Relaxed structures from a DFT study of interstitial F at the coincidence interface of Al3Sc(111) with two sheets of graphene

They can include metastable forms and reference structures, such as a clean host or a free molecule. Learned potentials proposed many of the starting structures, and made any amorphous part.

A periodic cell (Al81FSc27), relaxed in r2SCAN+rVV10:
109
Lattice="12.2402 0 0 0 12.2402 0 0 0 12.2402" pbc="T T T"
Sc 0.009 0.014 0.01
Sc 8.159 0.018 0.014
Al 10.201 2.051 0.011
Sc 4.066 4.071 0.009
Sc 8.155 4.089 0.007
Sc 12.234 4.085 0.006
Al 2.028 6.119 0.01
Al 10.199 6.121 0.01
Sc 4.062 8.162 0.014
Sc 12.23 8.163 0.008
Al 6.125 10.193 0.014
Al 6.104 6.098 0.057
Sc 8.172 8.148 0.066
Al 10.224 10.215 0.056
Al 2.038 0.001 2.037
Al 6.115 0 2.042
Al 10.2 0.013 2.047
Al 4.078 2.042 2.037
Al 12.239 2.047 2.043
Al 8.156 2.05 2.046
Al 2.033 4.082 2.043
Al 6.111 4.078 2.047
Al 10.197 4.087 2.046
Al 4.065 6.12 2.047
Al 12.233 6.122 2.046
Al 2.029 8.162 2.046
Al 0.002 10.209 2.048
Al 4.078 10.204 2.041
Al 8.158 6.12 2.058
Al 6.107 8.17 2.063
Al 10.199 8.16 2.058
Al 8.15 10.211 2.064
Sc 4.064 0.014 4.067
Sc 8.156 0.013 4.085
Sc 12.234 0.01 4.081
Al 2.032 2.047 4.078
Al 6.111 2.051 4.074
Al 10.197 2.051 4.082
Sc 0 4.08 4.075
Sc 4.069 4.086 4.082
Sc 8.152 4.084 4.08
Al 2.028 6.122 4.082
Al 6.11 6.122 4.08
Al 10.201 6.119 4.078
Sc 4.066 8.163 4.085
Sc 8.153 8.167 4.096
Sc 12.235 8.165 4.08
Al 2.028 10.209 4.074
Al 6.109 10.211 4.099
Al 10.198 10.21 4.079
Al 2.028 0.015 6.115
Al 10.199 0.014 6.118
Al 6.103 0.06 6.093
Al 4.065 2.051 6.114
Al 8.158 2.062 6.116
Al 12.233 2.051 6.118
Al 2.028 4.087 6.119
Al 6.11 4.085 6.118
Al 10.201 4.083 6.115
Al 4.066 6.122 6.118
Al 8.161 6.104 6.1
Al 12.238 6.119 6.115
Al 2.017 8.16 6.116
Al 6.101 8.172 6.134
Al 10.215 8.157 6.1
Al 4.018 10.216 6.093
Al 8.149 10.218 6.134
Al 12.236 10.21 6.118
Al 6.022 10.299 7.949
Sc 8.171 0.07 8.145
Sc 4.009 8.15 8.145
Sc 8.232 8.089 8.083
Sc 4.062 0.018 8.157
Sc 12.231 0.013 8.159
Al 2.028 2.05 8.161
Al 6.107 2.067 8.166
Al 10.199 2.062 8.157
Sc 4.067 4.089 8.159
Sc 8.152 4.098 8.163
Sc 12.235 4.084 8.162
Al 2.017 6.121 8.156
Al 6.101 6.138 8.166
Al 10.216 6.104 8.153
Sc 12.221 8.167 8.163
Al 2.013 10.212 8.166
Al 10.183 10.218 8.167
F 6.971 9.349 9.351
Al 2.034 0 10.2
Al 6.126 0.015 10.189
Al 10.223 0.059 10.212
Al 4.08 2.044 10.2
Al 0.002 2.052 10.204
Al 8.15 2.067 10.208
Al 2.028 4.077 10.205
Al 6.109 4.103 10.206
Al 10.198 4.084 10.205
Al 4.018 6.098 10.211
Al 8.148 6.139 10.214
Al 12.236 6.121 10.205
Al 2.013 8.17 10.208
Al 10.181 8.172 10.215
Al 4.064 10.192 10.189
Al 12.217 10.211 10.207
Al 6.019 7.951 10.293
Al 8.371 10.3 10.293
Al 2.038 2.042 12.236
Al 6.115 2.045 12.235
Al 2.033 10.205 12.235
Sc 4.084 12.236 12.233

A periodic cell (Al81FSc27), relaxed in r2SCAN+rVV10:
109
Lattice="12.2402 0 0 0 12.2402 0 0 0 12.2402" pbc="T T T"
Al 6.119 2.045 0.005
Sc 4.094 4.091 0
Al 2.046 6.117 0.006
Al 6.122 0.009 2.039
F 0.794 0.793 2.039
Al 4.045 2.023 2.04
Al 8.159 2.044 2.04
Al 11.986 2.284 2.041
Al 2.025 4.041 2.04
Al 6.119 4.076 2.04
Al 10.145 4.179 2.04
Al 0.01 6.12 2.04
Al 4.077 6.118 2.04
Al 8.145 6.13 2.04
Al 6.131 8.144 2.04
Al 2.046 8.158 2.04
Al 10.2 8.158 2.041
Al 4.18 10.143 2.04
Al 12.227 10.149 2.041
Al 8.159 10.198 2.04
Al 2.289 11.991 2.042
Al 10.15 12.227 2.04
Sc 8.146 0 4.091
Al 6.119 2.045 4.074
Al 10.189 2.04 4.087
Sc 4.094 4.092 4.079
Sc 8.151 4.086 4.09
Sc 12.233 4.101 4.109
Al 2.047 6.117 4.074
Al 6.124 6.123 4.085
Al 10.193 6.13 4.092
Sc 0.003 8.145 4.09
Sc 4.085 8.149 4.09
Sc 8.164 8.162 4.082
Al 2.041 10.19 4.085
Al 6.131 10.191 4.091
Al 10.201 10.201 4.092
Sc 4.104 12.233 4.109
Sc 12.235 12.235 4.116
Al 2.095 2.092 4.202
Al 10.2 -0.001 6.124
Al 8.156 2.043 6.125
Al 12.239 2.046 6.131
Al 4.099 2.052 6.138
Al 2.053 4.097 6.138
Al 6.123 4.085 6.124
Al 10.194 4.08 6.125
Al 0.001 6.125 6.13
Al 4.086 6.122 6.125
Al 8.16 6.125 6.124
Al 2.044 8.155 6.125
Al 6.127 8.159 6.124
Al 10.201 8.164 6.126
Al 0.002 10.199 6.123
Al 4.082 10.194 6.125
Al 8.165 10.199 6.126
Al 2.047 12.237 6.131
Al 6.126 12.238 6.13
Sc 0.004 0.002 8.16
Sc 8.164 0 8.16
Al 2.047 2.046 8.161
Al 6.128 2.044 8.161
Al 10.199 2.043 8.16
Sc 4.092 4.091 8.16
Sc 8.162 4.085 8.16
Sc 12.238 4.086 8.159
Al 2.045 6.127 8.16
Al 6.126 6.124 8.16
Al 10.2 6.125 8.159
Sc 0.002 8.163 8.159
Sc 4.087 8.159 8.16
Sc 8.162 8.161 8.16
Al 2.044 10.197 8.16
Al 6.126 10.198 8.161
Al 10.2 10.199 8.16
Sc 4.088 12.237 8.161
Al 10.199 0 10.197
Al 0 2.046 10.188
Al 8.156 2.043 10.195
Al 4.098 2.052 10.182
Al 2.052 4.097 10.182
Al 6.123 4.085 10.195
Al 10.195 4.079 10.195
Al 0 6.124 10.191
Al 4.086 6.122 10.196
Al 8.162 6.125 10.196
Al 2.044 8.154 10.195
Al 6.125 8.159 10.197
Al 10.202 8.164 10.194
Al 0.002 10.198 10.197
Al 4.082 10.192 10.195
Al 8.165 10.199 10.195
Al 2.047 12.239 10.189
Al 6.126 12.238 10.191
Al 2.094 2.093 12.116
Sc 8.147 0 12.23
Al 10.19 2.04 12.236
Sc 8.151 4.086 12.231
Sc 12.233 4.102 12.213
Al 6.124 6.123 12.236
Al 10.194 6.13 12.229
Sc 0.003 8.145 12.232
Sc 4.086 8.15 12.231
Sc 8.165 8.162 12.238
Al 2.043 10.19 12.237
Al 6.131 10.191 12.229
Al 10.203 10.2 12.227
Sc 4.103 12.232 12.211
Sc 12.236 12.235 12.206

A periodic cell (Al81FSc27), relaxed in r2SCAN+rVV10:
109
Lattice="12.2402 0 0 0 12.2402 0 0 0 12.2402" pbc="T T T"
Sc 4.072 4.068 -0.001
Al 12.025 2.132 1.939
Al 2.137 12.025 1.94
Al 6.142 0.001 2.024
Al 10.215 0.004 2.017
Al 4.092 2.025 2.043
Al 8.179 2.043 2.026
Al 2.029 4.088 2.043
Al 6.121 4.073 2.031
Al 10.173 4.132 2.02
Al 0.005 6.139 2.024
Al 4.077 6.118 2.031
Al 8.154 6.124 2.027
Al 2.047 8.175 2.026
Al 6.128 8.152 2.027
Al 10.197 8.156 2.027
Al 0.007 10.212 2.018
Al 4.136 10.17 2.021
Al 8.159 10.194 2.026
F 1.186 1.183 2.882
Al 6.143 2.044 4.067
Al 10.213 2.05 4.066
Sc 4.096 4.092 4.076
Sc 8.164 4.085 4.073
Sc 12.226 4.141 4.088
Al 2.049 6.14 4.067
Al 6.127 6.124 4.072
Al 10.195 6.135 4.075
Sc 0.003 8.171 4.069
Sc 4.087 8.162 4.074
Sc 8.16 8.157 4.069
Al 2.055 10.211 4.067
Al 6.139 10.193 4.075
Al 10.18 10.177 4.079
Sc 4.145 12.222 4.089
Sc 8.175 12.239 4.07
Sc 12.163 12.161 4.149
Al 2.136 2.129 4.284
Al 2.054 0.004 6.097
Al 0.007 2.05 6.097
Al 4.137 2.049 6.14
Al 8.161 2.043 6.115
Al 2.053 4.132 6.139
Al 6.128 4.087 6.117
Al 10.198 4.086 6.115
Al 4.09 6.124 6.118
Al 8.163 6.124 6.114
Al 12.237 6.134 6.116
Al 2.046 8.156 6.114
Al 6.128 8.16 6.113
Al 10.195 8.155 6.117
Al 4.09 10.195 6.115
Al 8.157 10.192 6.117
Al 12.232 10.177 6.131
Al 6.138 12.232 6.116
Al 10.18 12.229 6.132
Al 2.047 2.043 8.133
Sc -0.001 4.086 8.146
Al 10.198 6.124 8.149
Al 6.128 10.195 8.15
Sc 0.003 12.239 8.136
Sc 4.089 12.236 8.148
Al 6.128 2.042 8.159
Al 10.198 2.042 8.152
Sc 4.091 4.088 8.165
Sc 8.162 4.083 8.15
Al 2.046 6.124 8.158
Al 6.124 6.12 8.155
Sc 0.003 8.157 8.151
Sc 4.087 8.159 8.15
Sc 8.156 8.152 8.158
Al 2.046 10.194 8.152
Al 10.195 10.191 8.153
Sc 8.161 12.239 8.152
Al 2.047 0.003 10.169
Al 0.006 2.044 10.168
Al 4.077 2.037 10.19
Al 8.155 2.042 10.184
Al 2.041 4.073 10.19
Al 6.118 4.075 10.194
Al 10.195 4.086 10.184
Al 0.001 6.123 10.186
Al 4.077 6.115 10.194
Al 8.159 6.12 10.188
Al 2.045 8.15 10.184
Al 6.122 8.154 10.189
Al 10.199 8.159 10.186
Al 4.091 10.191 10.185
Al 8.162 10.195 10.185
Al 12.239 10.192 10.175
Al 6.127 12.236 10.187
Al 10.197 12.234 10.174
Al 2.029 2.026 12.218
Al 6.122 2.037 12.236
Al 10.172 2.049 12.176
Sc 8.146 4.088 12.222
Sc 12.237 4.091 12.217
Al 2.041 6.118 12.236
Al 6.118 6.115 12.235
Al 10.195 6.125 12.221
Sc 4.09 8.144 12.223
Sc 0.001 8.162 12.225
Sc 8.162 8.158 12.225
Al 2.052 10.17 12.177
Al 6.127 10.192 12.222
Al 10.197 10.194 12.222
Sc 4.094 12.234 12.216
Sc 8.165 12.236 12.224
Sc 12.225 12.222 12.166

A periodic cell (Al54C64Sc18), relaxed in r2SCAN+rVV10 with the first 44 atoms held:
136
Lattice="8.6554 4.9972 0 -8.6554 4.9972 0 0 0 22.6063" pbc="T T T"
C -0.731 1.244 16.466
C 2.155 1.244 16.472
C -2.894 2.493 16.453
C -0.009 2.493 16.47
C 1.433 2.492 16.475
C 4.319 2.493 16.47
C -5.058 3.742 16.466
C -2.173 3.742 16.467
C -0.73 3.742 16.472
C 2.155 3.742 16.477
C 3.598 3.743 16.466
C 6.482 3.743 16.467
C -7.221 4.992 16.475
C -4.337 4.992 16.477
C -2.894 4.992 16.479
C -0.01 4.992 16.477
C 1.433 4.992 16.479
C 4.319 4.992 16.453
C 5.761 4.992 16.453
C 8.646 4.992 16.477
C -5.059 6.242 16.475
C -2.172 6.242 16.477
C -0.73 6.241 16.475
C 2.155 6.242 16.467
C 3.598 6.241 16.453
C 6.482 6.241 16.453
C -2.894 7.49 16.472
C -0.009 7.489 16.477
C 1.434 7.49 16.472
C 4.319 7.49 16.453
C -0.731 8.739 16.479
C 2.155 8.739 16.47
Al -2.2 2.061 20.087
Al 0.738 2.064 20.078
Al -6.503 4.604 20.078
Al -0.728 4.604 20.079
Al 5.04 4.607 20.087
Al -5.082 7.057 20.078
Al -2.149 7.057 20.079
Al 0.686 7.061 20.079
Al 3.625 7.058 20.087
Sc -3.615 4.575 20.22
Sc 2.155 4.575 20.22
Sc 7.925 4.575 20.22
Al -0.735 1.254 2.307
Sc 2.15 1.254 2.301
Al -5.062 3.754 2.308
Al -2.18 3.754 2.307
Al 0.708 3.754 2.308
Al 3.59 3.754 2.307
Al 6.478 3.754 2.308
Al -3.62 6.251 2.307
Sc -0.735 6.252 2.302
Al 2.15 6.252 2.307
Sc 5.035 6.252 2.302
Al 0.705 8.752 2.306
Al -2.18 2.091 4.667
Al 0.708 2.09 4.668
Al 3.59 2.091 4.666
Al -6.507 4.591 4.668
Sc -3.622 4.59 4.673
Al -0.737 4.59 4.668
Sc 2.148 4.59 4.673
Al 5.033 4.59 4.668
Sc 7.918 4.59 4.673
Al -2.177 7.088 4.668
Al 0.705 7.088 4.667
Al 3.594 7.087 4.668
Sc -0.739 2.929 7.001
Sc 5.032 2.928 7.002
Sc 2.146 7.926 7.001
Al 0.682 0.417 7.063
Al -3.624 2.957 7.062
Al 2.147 2.957 7.062
Al -5.046 5.415 7.063
Al -2.204 5.414 7.064
Al 0.724 5.415 7.063
Al 3.567 5.414 7.063
Al 6.495 5.415 7.063
Al -0.739 7.955 7.062
Sc 2.144 1.27 9.36
Sc -0.742 6.267 9.36
Sc 5.029 6.267 9.36
Al -0.742 1.239 9.495
Al -5.043 3.782 9.495
Al -2.209 3.782 9.503
Al 0.728 3.781 9.503
Al 3.559 3.782 9.494
Al 6.498 3.782 9.503
Al -3.626 6.238 9.505
Al 2.144 6.238 9.501
Al 0.676 8.78 9.501
C -2.037 1.314 13.117
C 0.847 1.313 13.118
C -4.202 2.564 13.117
C -1.316 2.563 13.124
C 0.126 2.564 13.126
C 3.012 2.564 13.118
C -6.366 3.812 13.129
C -3.48 3.813 13.125
C -2.038 3.812 13.128
C 0.848 3.812 13.132
C 2.29 3.813 13.13
C 5.176 3.812 13.124
C -8.53 5.061 13.129
C -5.643 5.061 13.119
C -4.201 5.062 13.126
C -1.316 5.062 13.137
C 0.126 5.062 13.141
C 3.011 5.061 13.129
C 4.453 5.061 13.117
C 7.339 5.061 13.128
C -6.365 6.311 13.112
C -3.48 6.311 13.129
C -2.038 6.311 13.137
C 0.847 6.311 13.143
C 2.29 6.311 13.135
C 5.175 6.311 13.108
C -4.201 7.56 13.125
C -1.316 7.56 13.139
C 0.126 7.56 13.143
C 3.011 7.56 13.128
C -2.038 8.81 13.131
C 0.847 8.809 13.135
Al 0.732 0.431 22.517
Al -3.618 2.888 22.519
Al 2.152 2.887 22.518
Al -5.081 5.427 22.517
Al -2.153 5.428 22.517
Al 0.689 5.427 22.517
Al 3.616 5.428 22.518
Al 6.46 5.427 22.518
Al -0.733 7.884 22.518
Sc -0.732 2.916 22.58
Sc 5.037 2.916 22.58
Sc 2.152 7.914 22.58

A periodic cell (Al54C64FSc18), relaxed in r2SCAN+rVV10 with the first 44 atoms held:
137
Lattice="8.6554 4.9972 0 -8.6554 4.9972 0 0 0 22.6063" pbc="T T T"
C -0.731 1.244 16.466
C 2.155 1.244 16.472
C -2.894 2.493 16.453
C -0.009 2.493 16.47
C 1.433 2.492 16.475
C 4.319 2.493 16.47
C -5.058 3.741 16.466
C -2.172 3.741 16.467
C -0.73 3.742 16.472
C 2.155 3.742 16.477
C 3.598 3.743 16.466
C 6.482 3.743 16.467
C -7.221 4.992 16.475
C -4.337 4.991 16.477
C -2.893 4.991 16.479
C -0.01 4.992 16.477
C 1.433 4.992 16.479
C 4.319 4.992 16.453
C 5.761 4.992 16.453
C 8.646 4.992 16.477
C -5.058 6.242 16.475
C -2.172 6.242 16.477
C -0.73 6.241 16.475
C 2.155 6.242 16.467
C 3.598 6.241 16.453
C 6.482 6.241 16.453
C -2.894 7.49 16.472
C -0.008 7.489 16.477
C 1.434 7.49 16.472
C 4.319 7.49 16.453
C -0.73 8.739 16.479
C 2.155 8.739 16.47
Al -2.2 2.061 20.087
Al 0.738 2.064 20.078
Al -6.503 4.604 20.078
Al -0.728 4.604 20.079
Al 5.04 4.607 20.087
Al -5.081 7.057 20.078
Al -2.149 7.057 20.079
Al 0.686 7.061 20.079
Al 3.625 7.058 20.087
Sc -3.615 4.575 20.22
Sc 2.155 4.575 20.22
Sc 7.925 4.575 20.22
Al -0.734 1.253 2.301
Sc 2.151 1.254 2.296
Al -5.061 3.755 2.301
Al -2.179 3.753 2.302
Al 0.709 3.755 2.299
Al 3.59 3.756 2.301
Al 6.48 3.754 2.3
Al -3.62 6.251 2.302
Sc -0.733 6.253 2.299
Al 2.15 6.251 2.303
Sc 5.036 6.252 2.296
Al 0.705 8.751 2.303
Al -2.179 2.089 4.654
Al 0.704 2.092 4.652
Al 3.587 2.092 4.654
Al -6.508 4.588 4.652
Sc -3.621 4.591 4.671
Al -0.74 4.587 4.656
Sc 2.141 4.593 4.673
Al 5.032 4.588 4.654
Sc 7.917 4.582 4.672
Al -2.182 7.087 4.655
Al 0.699 7.085 4.667
Al 3.591 7.088 4.652
Al 0.697 0.438 7.008
Sc -0.745 2.919 6.983
Sc 5.02 2.926 6.983
Al -3.617 2.955 7.048
Al -5.043 5.419 7.05
Al 3.594 5.417 7.008
Sc 2.154 7.93 6.992
Al 2.137 2.965 7.055
Al -2.199 5.415 7.064
Al 0.719 5.412 7.09
Al 6.499 5.402 7.059
Al -0.743 7.949 7.087
Sc 2.134 1.258 9.33
Sc 5.016 6.264 9.332
Al -5.036 3.785 9.435
Al 2.214 6.167 9.418
Sc -0.76 6.256 9.401
Al 0.646 8.875 9.417
Al -0.763 1.245 9.516
Al 0.706 3.736 9.478
Al -2.222 3.766 9.507
Al 3.552 3.762 9.515
Al 6.449 3.783 9.48
Al -3.646 6.234 9.509
F 0.873 7.187 10.463
C 0.108 0.09 13.148
C -2.055 1.34 13.13
C 0.829 1.339 13.133
C 2.272 1.34 13.125
C -4.22 2.59 13.127
C -1.334 2.589 13.136
C 0.108 2.59 13.139
C 2.994 2.59 13.132
C 4.436 2.589 13.137
C -6.384 3.838 13.144
C -3.498 3.839 13.133
C -2.056 3.838 13.138
C 0.83 3.838 13.15
C 2.272 3.838 13.147
C 5.158 3.838 13.138
C 6.6 3.839 13.149
C -5.661 5.087 13.129
C -4.219 5.088 13.134
C 2.993 5.087 13.146
C 4.435 5.087 13.131
C 7.321 5.088 13.145
C -3.498 6.337 13.139
C 5.157 6.337 13.121
C 2.993 7.586 13.142
C -1.334 5.088 13.15
C 0.109 5.088 13.164
C -2.055 6.337 13.151
C 0.83 6.336 13.181
C 2.271 6.337 13.16
C -1.333 7.586 13.163
C 0.108 7.586 13.181
C 0.829 8.835 13.16
Al 0.732 0.43 22.515
Al -3.618 2.887 22.516
Al 2.152 2.887 22.515
Al -5.082 5.427 22.515
Al -2.154 5.427 22.517
Al 0.688 5.428 22.514
Al 3.615 5.428 22.516
Al 6.458 5.427 22.515
Al -0.733 7.883 22.515
Sc -0.732 2.916 22.574
Sc 5.038 2.916 22.574
Sc 2.152 7.913 22.578

A periodic cell (Al54C64FSc18), relaxed in r2SCAN+rVV10 with the first 44 atoms held:
137
Lattice="8.6554 4.9972 0 -8.6554 4.9972 0 0 0 22.6063" pbc="T T T"
C -0.731 1.244 16.466
C 2.155 1.244 16.472
C -2.894 2.493 16.453
C -0.009 2.493 16.47
C 1.433 2.492 16.475
C 4.319 2.493 16.47
C -5.058 3.741 16.466
C -2.172 3.741 16.467
C -0.73 3.742 16.472
C 2.155 3.742 16.477
C 3.598 3.743 16.466
C 6.482 3.743 16.467
C -7.221 4.992 16.475
C -4.337 4.991 16.477
C -2.893 4.991 16.479
C -0.01 4.992 16.477
C 1.433 4.992 16.479
C 4.319 4.992 16.453
C 5.761 4.992 16.453
C 8.646 4.992 16.477
C -5.058 6.242 16.475
C -2.172 6.242 16.477
C -0.73 6.241 16.475
C 2.155 6.242 16.467
C 3.598 6.241 16.453
C 6.482 6.241 16.453
C -2.894 7.49 16.472
C -0.008 7.489 16.477
C 1.434 7.49 16.472
C 4.319 7.49 16.453
C -0.73 8.739 16.479
C 2.155 8.739 16.47
Al -2.2 2.061 20.087
Al 0.738 2.064 20.078
Al -6.503 4.604 20.078
Al -0.728 4.604 20.079
Al 5.04 4.607 20.087
Al -5.081 7.057 20.078
Al -2.149 7.057 20.079
Al 0.686 7.061 20.079
Al 3.625 7.058 20.087
Sc -3.615 4.575 20.22
Sc 2.155 4.575 20.22
Sc 7.925 4.575 20.22
Al -0.738 1.256 2.298
Sc 2.147 1.256 2.293
Al -5.061 3.754 2.293
Al -2.183 3.754 2.3
Al 0.706 3.755 2.298
Al 3.586 3.753 2.297
Al 6.475 3.752 2.293
Sc -0.738 6.25 2.29
Al -3.622 6.251 2.3
Al 2.147 6.251 2.296
Sc 5.036 6.25 2.296
Al 0.701 8.752 2.287
Al -6.511 4.586 4.633
Al -0.742 4.584 4.649
Sc 7.91 4.59 4.65
Al 0.694 7.085 4.637
Al 3.592 7.081 4.647
Al -2.187 2.089 4.664
Al 0.7 2.092 4.654
Al 3.586 2.094 4.653
Sc -3.63 4.581 4.668
Sc 2.146 4.592 4.664
Al 5.028 4.581 4.657
Al -2.183 7.088 4.652
Sc 2.128 7.914 6.938
Al 0.705 0.416 6.991
Sc -0.748 2.929 7.007
Sc 5.024 2.917 6.999
Al 2.145 2.969 7.047
Al -5.069 5.417 7.027
Al -2.188 5.443 7
Al 0.718 5.417 7.038
Al -0.743 7.98 7.042
Al -3.637 2.974 7.092
Al 3.571 5.422 7.064
Al 6.47 5.414 7.052
Al -0.628 1.094 9.31
Sc 2.139 1.286 9.324
Sc -0.742 6.287 9.315
Al -5.172 3.82 9.385
Al -2.182 3.912 9.441
Sc 5.039 6.304 9.42
Al 0.706 3.797 9.465
Al 3.552 3.783 9.504
Al 6.48 3.775 9.494
Al -3.632 6.226 9.493
Al 2.14 6.247 9.485
Al 0.699 8.745 9.496
F -2.531 2.61 10.638
C 0.829 1.375 13.146
C 2.273 1.375 13.134
C 2.995 2.626 13.141
C 4.437 2.625 13.148
C -5.661 5.122 13.143
C 0.109 0.126 13.155
C -2.053 1.375 13.177
C -4.219 2.626 13.165
C -1.332 2.625 13.184
C 0.108 2.625 13.163
C -6.382 3.874 13.151
C -3.497 3.874 13.171
C -2.054 3.874 13.182
C 0.831 3.874 13.158
C 2.273 3.875 13.151
C 5.159 3.873 13.153
C 6.601 3.874 13.159
C -4.218 5.123 13.156
C -1.334 5.123 13.168
C 0.11 5.124 13.165
C 2.994 5.123 13.153
C 4.437 5.123 13.154
C 7.322 5.123 13.163
C -3.497 6.372 13.153
C -2.055 6.373 13.161
C 0.83 6.373 13.162
C 2.273 6.373 13.157
C 5.159 6.372 13.165
C -1.333 7.622 13.16
C 0.109 7.622 13.162
C 2.994 7.622 13.156
C 0.83 8.871 13.154
Al 0.731 0.432 22.511
Al -3.619 2.885 22.514
Al 2.151 2.885 22.512
Al -5.083 5.426 22.512
Al -2.155 5.427 22.514
Al 0.689 5.426 22.513
Al 3.615 5.426 22.515
Al 6.458 5.426 22.513
Al -0.735 7.883 22.511
Sc -0.734 2.916 22.576
Sc 5.036 2.915 22.572
Sc 2.152 7.913 22.568

A periodic cell (Al54C64FSc18), relaxed in r2SCAN+rVV10 with the first 44 atoms held:
137
Lattice="8.6554 4.9972 0 -8.6554 4.9972 0 0 0 22.6063" pbc="T T T"
C -0.731 1.244 16.466
C 2.155 1.244 16.472
C -2.894 2.493 16.453
C -0.009 2.493 16.47
C 1.433 2.492 16.475
C 4.319 2.493 16.47
C -5.058 3.741 16.466
C -2.172 3.741 16.467
C -0.73 3.742 16.472
C 2.155 3.742 16.477
C 3.598 3.743 16.466
C 6.482 3.743 16.467
C -7.221 4.992 16.475
C -4.337 4.991 16.477
C -2.893 4.991 16.479
C -0.01 4.992 16.477
C 1.433 4.992 16.479
C 4.319 4.992 16.453
C 5.761 4.992 16.453
C 8.646 4.992 16.477
C -5.058 6.242 16.475
C -2.172 6.242 16.477
C -0.73 6.241 16.475
C 2.155 6.242 16.467
C 3.598 6.241 16.453
C 6.482 6.241 16.453
C -2.894 7.49 16.472
C -0.008 7.489 16.477
C 1.434 7.49 16.472
C 4.319 7.49 16.453
C -0.73 8.739 16.479
C 2.155 8.739 16.47
Al -2.2 2.061 20.087
Al 0.738 2.064 20.078
Al -6.503 4.604 20.078
Al -0.728 4.604 20.079
Al 5.04 4.607 20.087
Al -5.081 7.057 20.078
Al -2.149 7.057 20.079
Al 0.686 7.061 20.079
Al 3.625 7.058 20.087
Sc -3.615 4.575 20.22
Sc 2.155 4.575 20.22
Sc 7.925 4.575 20.22
Al -0.729 1.257 2.297
Sc 2.152 1.253 2.296
Al -5.056 3.753 2.297
Al -2.175 3.756 2.296
Al 0.715 3.754 2.3
Al 3.592 3.755 2.29
Al 6.485 3.755 2.288
Al -3.615 6.251 2.294
Sc -0.728 6.251 2.289
Al 2.155 6.253 2.3
Sc 5.041 6.254 2.293
Al 0.711 8.751 2.291
Al 3.596 2.085 4.644
Al -0.729 4.585 4.648
Al 5.041 4.587 4.632
Sc 7.93 4.591 4.649
Al -2.162 7.085 4.637
Al -2.168 2.093 4.652
Al 0.719 2.088 4.664
Al -6.498 4.581 4.655
Sc -3.616 4.592 4.663
Sc 2.159 4.582 4.668
Al 0.715 7.089 4.651
Al 3.601 7.091 4.654
Sc -3.601 7.914 6.937
Al 0.712 0.416 7.05
Sc -0.724 2.929 7.005
Al -3.617 2.969 7.046
Al -2.191 5.416 7.039
Al 0.714 5.446 7
Al 3.596 5.417 7.025
Al 6.477 5.415 6.99
Sc 2.159 7.916 6.998
Al -0.728 7.981 7.043
Al 2.166 2.974 7.09
Al -5.043 5.424 7.062
Al -0.847 1.092 9.308
Sc -0.734 6.289 9.316
Sc 5.039 6.283 9.325
Sc 2.141 1.305 9.418
Al 3.698 3.824 9.38
Al 0.707 3.913 9.438
Al 6.48 3.747 9.501
Al -5.029 3.783 9.504
Al -2.182 3.796 9.463
Al -3.615 6.249 9.484
Al 2.157 6.227 9.492
Al 0.702 8.774 9.493
F 1.067 2.615 10.637
C -2.148 1.298 13.145
C -4.313 2.549 13.137
C -3.591 3.797 13.147
C 5.064 3.796 13.145
C 6.506 3.797 13.149
C 4.342 5.045 13.138
C 5.064 6.295 13.129
C 2.9 7.545 13.146
C 0.015 0.049 13.164
C 0.734 1.298 13.179
C 2.178 1.298 13.163
C -1.427 2.547 13.165
C 0.014 2.548 13.191
C 2.9 2.548 13.16
C 4.343 2.548 13.151
C -6.477 3.796 13.153
C -2.149 3.797 13.158
C 0.735 3.797 13.19
C 2.178 3.797 13.173
C -5.755 5.046 13.151
C -4.312 5.046 13.15
C -1.428 5.046 13.165
C 0.015 5.045 13.174
C 2.899 5.045 13.155
C 7.228 5.046 13.153
C -3.591 6.295 13.152
C -2.149 6.295 13.158
C 0.736 6.295 13.164
C 2.179 6.295 13.155
C -1.427 7.544 13.157
C 0.015 7.544 13.16
C 0.736 8.793 13.158
Al 0.736 0.432 22.511
Al -3.615 2.887 22.514
Al 2.154 2.885 22.513
Al -5.078 5.426 22.515
Al -2.15 5.428 22.512
Al 0.693 5.426 22.514
Al 3.62 5.428 22.513
Al 6.463 5.428 22.513
Al -0.73 7.883 22.511
Sc -0.729 2.917 22.575
Sc 5.04 2.916 22.567
Sc 2.156 7.913 22.571
